Relaxed structures from a DFT study of a Si dangling bond (backed by three Si) near the interface of SiO2 on Si(001)

They can include metastable forms and reference structures, such as a clean host or a free molecule. Learned potentials proposed many of the starting structures, and made any amorphous part.

A reaction's end (H7O86Si166, net moment 1 μB), relaxed in r2SCAN:
259
Lattice="12.1738 0 0 0 12.1738 0 -0.3008 0.1299 29.8115" pbc="T T T"
O 0.975 8.331 0.002
O 5.981 6.073 0.105
Si 9.369 11.246 0.108
O 3.823 1.382 0.208
Si 2.471 8.95 0.41
Si 2.276 0.913 0.545
O 10.43 10.089 0.48
Si 4.493 5.554 0.643
Si 11.737 7.676 0.63
Si 7.125 10.565 0.63
Si 5.299 1.92 0.696
Si 7.468 6.622 0.675
Si 11.925 3.89 0.77
Si 9.569 3.286 0.892
O 9.888 0.307 1.003
Si 2.335 10.978 1.691
Si 3.53 7.342 1.829
Si 6.126 0.08 1.925
Si 7.213 8.591 1.937
Si 10.918 9.43 1.925
Si 1.148 2.429 1.96
Si 8.428 4.971 2.032
Si 12.127 5.861 1.973
Si 4.836 3.735 2.07
Si 9.678 1.393 2.212
Si 5.336 8.011 3.246
Si 0.524 10.416 3.168
Si 4.188 11.559 3.151
Si 2.941 3.141 3.326
Si 1.777 6.642 3.262
Si 9.05 9.095 3.334
Si 7.818 0.69 3.433
Si 11.596 1.785 3.445
Si 6.659 4.285 3.409
Si 10.265 5.556 3.379
Si 1.134 8.549 4.547
Si 3.56 1.217 4.569
Si 6.004 6.178 4.644
Si 4.763 9.804 4.635
Si 10.889 3.681 4.689
Si 2.375 4.919 4.727
Si 8.452 10.963 4.672
Si -0.039 12.11 4.725
Si 7.218 2.483 4.789
Si 9.662 7.343 4.76
Si 1.788 0.609 6.021
Si 5.346 1.835 6.025
Si 0.529 4.306 6.049
Si 4.212 5.53 6.043
Si 11.53 7.971 6.022
Si 2.939 9.157 5.977
Si 6.606 10.37 6.016
Si 9.078 3.075 6.079
Si 7.811 6.736 6.061
Si 10.27 11.558 6.051
Si 9.678 1.231 7.401
Si 1.15 2.455 7.372
Si 4.785 3.677 7.385
Si 8.438 4.903 7.415
Si -0.066 6.135 7.394
Si 3.575 7.355 7.383
Si 7.214 8.559 7.413
Si 10.886 9.756 7.422
Si 2.365 10.966 7.385
Si 5.995 12.195 7.384
Si 7.831 0.639 8.739
Si 11.502 1.858 8.748
Si 2.964 3.079 8.743
Si 6.608 4.273 8.761
Si 10.277 5.522 8.753
Si 1.76 6.726 8.751
Si 5.396 7.94 8.772
Si 9.05 9.145 8.777
Si 0.537 10.394 8.762
Si 4.179 11.574 8.752
Si -0.07 0.053 10.123
Si 3.567 1.246 10.097
Si 7.238 2.459 10.119
Si 10.903 3.693 10.111
Si 2.378 4.899 10.116
Si 5.993 6.094 10.137
Si 9.643 7.305 10.141
Si 1.129 8.548 10.098
Si 4.79 9.766 10.122
Si 8.441 10.998 10.106
Si 2.953 9.138 11.449
Si 1.751 0.661 11.488
Si 5.396 1.846 11.452
Si 9.067 3.104 11.472
Si 0.572 4.278 11.478
Si 4.174 5.496 11.525
Si 7.819 6.679 11.514
Si 11.483 7.926 11.464
Si 6.615 10.396 11.468
Si 10.263 11.626 11.462
Si 9.683 1.298 12.828
Si -0.03 6.102 12.818
Si 7.191 8.549 12.796
Si 10.835 9.766 12.775
Si 2.337 10.961 12.777
Si 5.999 12.224 12.835
Si 1.19 2.484 12.898
Si 4.81 3.638 12.856
Si 8.449 4.865 12.926
Si 3.535 7.348 12.862
Si 8.993 9.197 14.129
Si 0.503 10.324 14.097
Si 4.144 11.553 14.142
Si 7.831 0.748 14.169
Si 11.499 1.903 14.219
Si 10.359 5.512 14.196
Si 5.376 7.979 14.176
Si 3.054 3.012 14.295
Si 6.581 4.225 14.289
Si 1.74 6.697 14.26
Si 9.723 7.402 15.447
Si 8.371 11.066 15.446
Si -0.097 12.153 15.425
Si 5.979 6.164 15.502
Si 3.594 1.102 15.639
Si 10.927 3.711 15.646
Si 2.507 4.891 15.612
Si 1.053 8.546 15.569
Si 4.777 9.782 15.563
Si 7.153 2.391 15.758
Si 7.945 6.59 16.664
Si 10.282 11.441 16.731
Si 1.776 0.105 16.816
Si 2.832 9.356 16.831
Si 6.445 10.926 16.792
Si 8.892 3.552 16.897
Si 0.685 4.324 16.938
Si 11.252 8.465 16.9
Si 5.541 1.048 17.013
Si 4.307 5.573 17.03
O 8.294 5.063 17.143
O 10.736 9.961 17.269
O 2.325 10.825 17.336
O 0.402 5.783 17.606
H 4.798 4.35 17.734
H 10.038 0.156 17.898
O 7.847 7.621 17.927
O 1.259 0.769 18.212
O 1.044 3.357 18.208
O 3.065 8.426 18.176
O 6.892 10.159 18.189
O 9.235 3.101 18.437
O 11.349 7.847 18.41
Si 4.141 7.302 18.666
Si 11.713 6.345 18.85
Si 7.029 8.674 18.829
O 10.372 5.47 18.994
O 5.535 8.078 18.976
Si 1.585 2.095 19.058
Si 4.61 1.347 19.215
O 3.196 2.188 19.25
Si 9.671 4.151 19.604
O 4.335 12.021 19.817
O 3.709 6.72 20.145
O 5.619 2.142 20.207
O 0.423 6.324 20.182
O 7.831 8.809 20.223
O 8.398 4.64 20.442
O 0.789 1.979 20.464
O 10.765 3.421 20.505
H 2.135 11.012 20.589
O 6.061 5.716 20.797
O 10.588 0.875 21.141
O 8 1.478 21.081
H 2.407 7.968 21.101
O 8.711 11.148 21.119
Si 3.465 11.389 21.059
Si 11.536 2.199 21.192
Si 4.699 6.355 21.398
Si 6.552 2.034 21.524
Si 7.264 4.929 21.532
Si 8.119 9.703 21.541
Si 9.106 0.442 21.648
Si 0.538 6.942 21.668
O 4.205 10.092 21.683
O 1.718 8.038 21.77
O 6.729 3.522 22.136
O 11.316 7.652 22.051
O 3.351 0.346 22.216
O 5.068 7.697 22.209
O 3.994 5.244 22.33
O 6.72 9.829 22.329
O 9.197 9.044 22.528
O 5.865 1.075 22.648
O 0.773 5.679 22.65
Si 5.235 9.258 22.596
O 11.774 2.652 22.727
O 7.77 5.853 22.763
Si 4.337 1.136 23.217
O 3.898 2.684 23.166
O 9.955 4.573 23.2
Si 10.393 8.238 23.225
O 9.02 0.522 23.265
Si 3.867 4.229 23.586
Si 10.989 3.514 23.85
Si 8.945 5.656 23.86
O 9.739 7.038 24.105
Si 1.069 5.305 24.185
O 11.293 9.145 24.227
O 4.976 9.424 24.195
O 2.443 4.488 24.291
O 11.293 0.237 24.461
Si 9.841 0.93 24.587
O 4.241 0.462 24.694
O 10.083 2.519 24.742
O -0.106 4.327 24.739
O 5.031 4.51 24.683
O 1.144 6.662 25.043
O 1.69 12.001 24.969
O 4.783 7.048 25.148
O 8.369 5.119 25.262
Si 5.423 8.501 25.456
O 7.051 8.481 25.61
Si 0.212 12.158 25.612
Si 3.078 0.115 25.769
Si 11.174 9.375 25.836
O 9.06 0.445 25.893
Si 4.924 5.611 25.868
O 9.578 9.422 26.086
O -0.253 10.75 26.303
Si 1.113 7.376 26.489
O 2.251 8.528 26.514
O 0.298 1.315 26.576
O 11.855 8.133 26.641
Si 8.064 9.263 26.615
O 2.893 1.413 26.733
Si 7.737 5.077 26.742
O 3.3 11.018 26.739
O 3.65 5.232 26.769
O 6.26 5.732 26.759
O 7.447 10.752 26.803
O 4.811 8.984 26.88
H 10.669 3.411 27.111
O 7.461 3.552 27.184
Si 8.273 12.091 27.179
Si 3.317 9.489 27.26
Si 1.538 1.928 27.472
H 10.757 3.971 27.593
O 1.371 6.211 27.607
O 1.714 3.55 27.657
O 7.27 1.033 27.758
Si 2.458 5.003 27.828
O 8.715 5.891 27.752
O 8.168 8.486 28.027
Si 7.285 2.515 28.401
O 9.322 11.716 28.352
Si 8.736 7.161 28.79
O 1.271 1.187 28.891
O 3.024 9.39 28.851
O 5.89 2.612 29.236
H 6.036 10.479 29.199
O 3.16 5.16 29.282
O 10.269 7.425 29.32
O 8.556 2.792 29.354

A reaction's end (H7O86Si166, net moment 1 μB), relaxed in r2SCAN:
259
Lattice="12.1738 0 0 0 12.1738 0 -0.3008 0.1299 29.8115" pbc="T T T"
O 0.985 8.323 0.001
O 5.987 6.067 0.111
Si 9.38 11.303 0.139
O 3.796 1.374 0.217
Si 2.478 8.943 0.411
O 10.429 10.114 0.455
Si 2.256 0.902 0.559
Si 9.575 3.448 0.637
Si 4.497 5.549 0.64
Si 11.74 7.68 0.625
Si 7.143 10.59 0.649
Si 5.272 1.926 0.671
Si 7.481 6.59 0.688
Si 12.026 3.852 0.795
O 9.991 0.306 1.075
Si 2.334 10.972 1.691
Si 3.531 7.336 1.828
Si 6.123 0.106 1.917
Si 7.223 8.589 1.925
Si 10.917 9.448 1.9
Si 1.194 2.41 2.017
Si 12.11 5.864 1.978
Si 4.843 3.735 2.07
Si 8.414 4.93 2.072
Si 9.711 1.455 2.196
Si 4.188 11.576 3.15
Si 5.341 8.018 3.237
Si 0.515 10.427 3.161
Si 1.769 6.652 3.262
Si 9.055 9.114 3.32
Si 7.824 0.744 3.403
Si 2.974 3.146 3.358
Si 6.643 4.284 3.437
Si 10.255 5.565 3.381
Si 11.607 1.835 3.466
Si 1.133 8.563 4.546
Si 3.571 1.22 4.59
Si 6.001 6.194 4.648
Si 4.766 9.816 4.626
Si 8.459 10.997 4.645
Si 10.89 3.713 4.714
Si 2.377 4.935 4.733
Si 12.117 12.126 4.716
Si 7.215 2.489 4.808
Si 9.666 7.364 4.752
Si 1.779 0.623 6.018
Si 5.35 1.835 6.046
Si 4.213 5.547 6.05
Si 11.531 7.984 6.023
Si 2.941 9.171 5.973
Si 6.612 10.392 6
Si 10.265 11.572 6.049
Si 9.077 3.088 6.09
Si 0.536 4.326 6.064
Si 7.817 6.751 6.056
Si 9.678 1.242 7.407
Si 1.15 2.467 7.377
Si 4.786 3.689 7.39
Si 8.438 4.92 7.419
Si -0.063 6.154 7.403
Si 3.576 7.372 7.386
Si 7.219 8.578 7.403
Si 10.884 9.769 7.421
Si 2.36 10.978 7.383
Si 6 12.197 7.395
Si 7.834 0.647 8.747
Si 2.965 3.089 8.748
Si 11.502 1.868 8.753
Si 6.609 4.286 8.765
Si 10.279 5.535 8.757
Si 1.763 6.742 8.758
Si 5.401 7.957 8.768
Si 9.05 9.156 8.777
Si 0.536 10.405 8.763
Si 4.176 11.582 8.753
Si -0.068 0.063 10.126
Si 3.569 1.256 10.1
Si 7.239 2.47 10.122
Si 10.903 3.704 10.116
Si 2.378 4.911 10.119
Si 5.994 6.109 10.137
Si 9.642 7.316 10.143
Si 1.129 8.562 10.103
Si 4.79 9.776 10.124
Si 8.443 11.006 10.112
Si 1.754 0.669 11.491
Si 5.398 1.855 11.455
Si 9.068 3.112 11.476
Si 0.574 4.287 11.481
Si 4.176 5.506 11.527
Si 7.82 6.688 11.518
Si 11.484 7.935 11.467
Si 2.954 9.147 11.453
Si 6.615 10.406 11.471
Si 10.266 11.634 11.467
Si 6 0.058 12.839
Si 9.684 1.306 12.833
Si -0.03 6.11 12.821
Si 7.191 8.557 12.799
Si 10.836 9.774 12.78
Si 2.339 10.969 12.781
Si 1.192 2.492 12.901
Si 4.811 3.647 12.858
Si 8.45 4.873 12.93
Si 3.535 7.355 12.865
Si 8.994 9.204 14.132
Si 0.505 10.329 14.101
Si 4.146 11.559 14.146
Si 7.833 0.753 14.174
Si 11.502 1.91 14.222
Si 10.361 5.518 14.199
Si 5.377 7.984 14.179
Si 3.056 3.019 14.299
Si 6.582 4.23 14.292
Si 1.74 6.703 14.264
Si 9.723 7.407 15.45
Si -0.097 12.159 15.427
Si 5.979 6.168 15.506
Si 8.373 11.071 15.451
Si 3.595 1.108 15.644
Si 2.508 4.898 15.617
Si 1.054 8.551 15.575
Si 4.779 9.787 15.566
Si 10.931 3.718 15.651
Si 7.153 2.395 15.763
Si 7.947 6.592 16.666
Si 10.285 11.446 16.735
Si 1.775 0.11 16.819
Si 2.834 9.36 16.836
Si 6.447 10.927 16.797
Si 8.896 3.555 16.899
Si 0.689 4.328 16.947
Si 11.253 8.468 16.904
Si 5.542 1.046 17.017
Si 4.308 5.579 17.034
O 8.298 5.066 17.146
O 10.739 9.966 17.273
O 2.328 10.83 17.338
O 0.406 5.784 17.621
H 4.797 4.354 17.737
H 10.041 0.161 17.902
O 7.847 7.622 17.928
O 1.253 0.769 18.214
O 1.054 3.357 18.212
O 3.069 8.432 18.182
O 6.894 10.159 18.194
O 9.244 3.101 18.437
O 11.345 7.848 18.413
Si 4.141 7.306 18.674
Si 7.031 8.674 18.834
Si 11.711 6.349 18.86
O 10.372 5.471 19.004
O 5.537 8.078 18.985
Si 1.586 2.092 19.063
Si 4.611 1.331 19.221
O 3.198 2.172 19.256
Si 9.672 4.149 19.608
O 4.34 12.004 19.826
O 5.621 2.128 20.209
O 0.417 6.336 20.195
O 3.707 6.723 20.152
O 7.837 8.803 20.225
O 8.391 4.63 20.439
O 0.79 1.981 20.468
O 10.764 3.42 20.513
H 2.142 10.987 20.584
O 6.052 5.701 20.801
O 10.592 0.871 21.14
O 7.998 1.454 21.083
H 2.394 7.975 21.133
O 8.733 11.13 21.132
Si 3.467 11.37 21.066
Si 11.537 2.197 21.198
Si 4.696 6.349 21.404
Si 6.552 2.016 21.526
Si 7.259 4.914 21.53
Si 8.124 9.69 21.548
Si 9.115 0.43 21.652
Si 0.529 6.933 21.689
O 4.201 10.08 21.712
O 1.707 8.03 21.805
O 6.731 3.505 22.136
O 11.306 7.631 22.087
O 3.342 0.332 22.217
O 5.075 7.687 22.217
O 3.983 5.239 22.334
O 6.72 9.828 22.325
O 9.182 9.016 22.545
O 5.859 1.061 22.648
Si 5.244 9.246 22.612
O 11.775 2.643 22.735
O 0.77 5.657 22.655
O 7.767 5.837 22.762
O 3.887 2.671 23.148
Si 4.33 1.125 23.214
O 9.956 4.558 23.2
O 9.031 0.519 23.267
Si 10.372 8.213 23.255
Si 3.856 4.212 23.579
Si 10.989 3.502 23.86
Si 8.934 5.626 23.865
O 9.716 7.011 24.133
Si 1.065 5.288 24.192
O 5.013 9.402 24.217
O 2.437 4.466 24.294
O 11.261 9.13 24.258
O 11.304 0.226 24.464
Si 9.852 0.919 24.591
O 4.239 0.458 24.694
O 5.025 4.476 24.676
O 10.088 2.508 24.756
O -0.113 4.318 24.753
O 1.144 6.648 25.045
O 1.697 11.977 24.98
O 4.84 7.018 25.141
O 8.342 5.045 25.245
Si 5.455 8.474 25.476
Si 0.218 12.144 25.619
O 7.078 8.456 25.666
Si 3.088 12.262 25.774
O 9.074 0.422 25.892
Si 4.935 5.577 25.86
Si 11.172 9.361 25.868
O 9.587 9.401 26.164
O -0.252 10.741 26.317
Si 1.121 7.357 26.495
O 2.269 8.499 26.517
O 0.309 1.303 26.579
O 11.872 8.122 26.659
Si 8.065 9.27 26.674
O 3.331 10.979 26.721
O 2.903 1.363 26.765
Si 7.77 5.095 26.751
O 3.647 5.241 26.753
O 6.253 5.642 26.775
O 7.443 10.76 26.806
O 4.825 8.938 26.898
Si 8.238 12.119 27.166
Si 3.334 9.459 27.262
O 7.641 3.614 27.371
Si 1.548 1.91 27.478
O 7.181 1.063 27.633
O 1.749 3.53 27.623
O 8.735 6.07 27.607
O 1.375 6.19 27.611
Si 2.47 4.99 27.82
O 8.137 8.569 28.13
Si 7.236 2.47 28.428
O 9.261 11.826 28.388
Si 8.738 7.199 28.791
O 1.242 1.211 28.912
O 3.031 9.383 28.853
O 5.787 2.613 29.159
H -0.035 4.23 29.204
H 6.082 10.529 29.197
O 3.174 5.144 29.275
O 10.276 7.451 29.311
H 9.47 4.624 29.379
O 8.384 2.461 29.564

A reaction's end (H7O86Si166, net moment 1 μB), relaxed in HSE06:
259
Lattice="12.1738 0 0 0 12.1738 0 -0.3008 0.1299 29.8115" pbc="T T T"
O 0.973 8.333 0.034
O 5.985 6.084 0.135
Si 9.374 11.259 0.132
O 3.829 1.371 0.25
Si 2.467 8.954 0.426
O 10.438 10.113 0.516
Si 2.28 0.914 0.574
Si 5.305 1.914 0.721
Si 4.495 5.562 0.654
Si 7.47 6.629 0.699
Si 11.732 7.684 0.654
Si 7.134 10.57 0.658
Si 11.918 3.893 0.815
Si 9.565 3.296 0.93
O 9.875 0.328 1.018
Si 2.336 10.978 1.714
Si 3.529 7.346 1.842
Si 10.919 9.436 1.95
Si 6.128 0.078 1.952
Si 1.149 2.428 1.987
Si 12.123 5.871 2
Si 7.214 8.597 1.961
Si 4.835 3.739 2.079
Si 8.426 4.983 2.062
Si 9.672 1.399 2.237
Si 0.528 10.415 3.19
Si 4.188 11.558 3.169
Si 2.944 3.146 3.341
Si 1.779 6.646 3.278
Si 5.334 8.014 3.26
Si 6.654 4.288 3.425
Si 10.265 5.562 3.401
Si 9.051 9.096 3.354
Si 7.817 0.69 3.457
Si 11.595 1.784 3.463
Si 3.56 1.219 4.579
Si 1.136 8.55 4.562
Si 4.761 9.804 4.65
Si 10.888 3.682 4.699
Si 2.375 4.922 4.739
Si 6 6.182 4.655
Si 8.451 10.963 4.689
Si -0.042 12.109 4.74
Si 7.215 2.486 4.803
Si 9.661 7.347 4.779
Si 1.788 0.612 6.028
Si 5.343 1.836 6.033
Si 11.531 7.973 6.034
Si 2.938 9.158 5.989
Si 6.604 10.369 6.027
Si 9.077 3.077 6.086
Si 0.528 4.307 6.055
Si 4.211 5.533 6.052
Si 7.807 6.738 6.071
Si 10.269 11.558 6.063
Si 9.675 1.233 7.405
Si 1.149 2.457 7.374
Si 4.783 3.678 7.389
Si 8.436 4.904 7.419
Si -0.067 6.136 7.398
Si 3.574 7.355 7.389
Si 7.211 8.56 7.42
Si 10.885 9.756 7.43
Si 2.363 10.968 7.39
Si 5.993 12.196 7.388
Si 7.829 0.64 8.738
Si 11.499 1.86 8.746
Si 2.961 3.079 8.743
Si 6.606 4.273 8.761
Si 10.275 5.523 8.752
Si 1.758 6.726 8.752
Si 5.394 7.94 8.775
Si 9.048 9.144 8.779
Si 0.535 10.397 8.764
Si 4.177 11.575 8.752
Si -0.073 0.057 10.118
Si 3.564 1.247 10.093
Si 7.236 2.46 10.115
Si 10.9 3.694 10.107
Si 2.375 4.899 10.112
Si 5.99 6.092 10.133
Si 9.64 7.303 10.137
Si 1.125 8.549 10.093
Si 4.787 9.768 10.118
Si 8.439 10.999 10.101
Si 5.393 1.847 11.444
Si 2.95 9.138 11.439
Si 1.747 0.663 11.48
Si 9.064 3.103 11.464
Si 0.57 4.276 11.47
Si 4.172 5.494 11.517
Si 7.817 6.676 11.507
Si 11.481 7.926 11.455
Si 6.612 10.399 11.459
Si 10.261 11.629 11.454
Si 9.68 1.299 12.818
Si 4.805 3.638 12.846
Si -0.033 6.101 12.803
Si 3.532 7.346 12.846
Si 7.188 8.549 12.778
Si 10.833 9.768 12.76
Si 2.332 10.961 12.761
Si 5.998 12.225 12.823
Si 1.187 2.484 12.889
Si 8.444 4.861 12.916
Si 8.989 9.2 14.106
Si 0.501 10.322 14.08
Si 4.141 11.555 14.119
Si 7.828 0.75 14.156
Si 11.496 1.902 14.205
Si 10.356 5.508 14.177
Si 1.737 6.695 14.24
Si 5.374 7.978 14.152
Si 3.05 3.012 14.283
Si 6.575 4.222 14.275
Si 9.718 7.403 15.416
Si 8.371 11.066 15.425
Si -0.1 12.149 15.407
Si 5.974 6.165 15.478
Si 1.053 8.543 15.546
Si 4.774 9.785 15.53
Si 3.59 1.097 15.617
Si 10.922 3.711 15.629
Si 2.502 4.894 15.595
Si 7.143 2.389 15.745
Si 7.942 6.596 16.634
Si 10.283 11.43 16.71
Si 1.776 0.096 16.793
Si 2.836 9.351 16.803
Si 6.439 10.926 16.758
Si 8.883 3.558 16.875
Si 0.683 4.316 16.922
Si 11.251 8.455 16.868
Si 5.531 1.037 16.994
Si 4.306 5.571 17.003
O 8.291 5.069 17.105
O 10.739 9.95 17.234
O 2.328 10.817 17.304
O 0.398 5.763 17.608
H 4.795 4.345 17.7
H 10.041 0.137 17.883
O 7.848 7.63 17.891
O 3.083 8.418 18.14
O 1.266 0.754 18.19
O 1.054 3.333 18.169
O 6.878 10.155 18.152
O 9.211 3.111 18.416
O 11.339 7.833 18.373
Si 4.151 7.297 18.642
Si 11.698 6.339 18.834
Si 7.03 8.678 18.798
Si 1.584 2.081 19.035
O 10.36 5.465 18.981
O 5.545 8.067 18.951
Si 4.6 1.323 19.209
O 3.194 2.173 19.236
Si 9.658 4.147 19.587
O 4.309 12.008 19.823
O 3.722 6.719 20.122
O 5.623 2.103 20.193
O 0.392 6.333 20.174
O 7.834 8.827 20.187
O 0.776 1.971 20.433
O 8.4 4.638 20.443
O 10.752 3.401 20.472
H 2.12 11.004 20.624
O 6.074 5.73 20.798
O 10.582 0.868 21.137
O 7.994 1.46 21.102
H 2.4 7.958 21.062
O 8.712 11.143 21.133
Si 3.454 11.387 21.079
Si 11.528 2.191 21.169
Si 4.703 6.355 21.382
Si 6.542 2.019 21.519
Si 7.263 4.92 21.528
Si 8.114 9.694 21.522
Si 0.529 6.965 21.649
Si 9.109 0.433 21.661
O 1.7 8.069 21.71
O 4.202 10.101 21.709
O 6.712 3.513 22.106
O 11.317 7.669 22.055
O 3.346 0.351 22.228
O 5.043 7.694 22.205
O 4.003 5.232 22.302
O 6.715 9.804 22.306
O 9.183 9.024 22.507
O 0.792 5.713 22.634
Si 5.231 9.249 22.599
O 5.853 1.081 22.655
O 11.768 2.655 22.698
O 7.763 5.819 22.777
Si 4.329 1.142 23.228
O 3.892 2.688 23.178
O 9.957 4.569 23.204
Si 10.377 8.237 23.221
O 9.041 0.518 23.276
Si 3.872 4.238 23.571
Si 11 3.512 23.834
Si 8.944 5.643 23.867
O 9.725 7.033 24.091
Si 1.078 5.321 24.163
O 11.261 9.147 24.232
O 4.997 9.412 24.2
O 2.454 4.515 24.271
O 11.306 0.243 24.485
Si 9.855 0.932 24.598
O 4.235 0.471 24.706
O 10.106 2.52 24.737
O -0.087 4.329 24.703
O 5.034 4.528 24.664
O 1.147 6.666 25.037
O 1.693 12.002 24.989
O 4.787 7.054 25.176
O 8.389 5.116 25.28
Si 5.427 8.506 25.475
O 7.05 8.496 25.645
Si 0.219 12.152 25.634
Si 3.08 0.116 25.785
Si 11.171 9.368 25.841
O 9.073 0.457 25.907
Si 4.93 5.606 25.867
O 9.583 9.41 26.119
O -0.252 10.739 26.305
Si 1.121 7.372 26.485
O 2.255 8.524 26.525
O 0.311 1.298 26.61
O 11.865 8.126 26.634
Si 8.069 9.271 26.645
O 3.297 11.016 26.749
O 2.899 1.405 26.757
Si 7.747 5.079 26.755
O 3.667 5.204 26.77
O 6.267 5.72 26.751
O 7.468 10.765 26.825
O 4.805 8.995 26.89
H 10.713 3.442 27.153
O 7.472 3.561 27.214
Si 8.293 12.103 27.197
Si 3.311 9.49 27.272
Si 1.55 1.922 27.497
H 10.818 4.018 27.614
O 1.389 6.2 27.592
O 1.73 3.543 27.676
O 7.296 1.047 27.776
Si 2.474 4.997 27.829
O 8.709 5.906 27.766
O 8.166 8.494 28.056
Si 7.295 2.523 28.428
O 9.33 11.725 28.377
Si 8.734 7.168 28.811
O 1.284 1.195 28.92
O 3.011 9.395 28.861
H 6.043 10.485 29.23
O 5.9 2.595 29.262
O 3.173 5.178 29.282
O 10.262 7.43 29.348
O 8.555 2.819 29.387
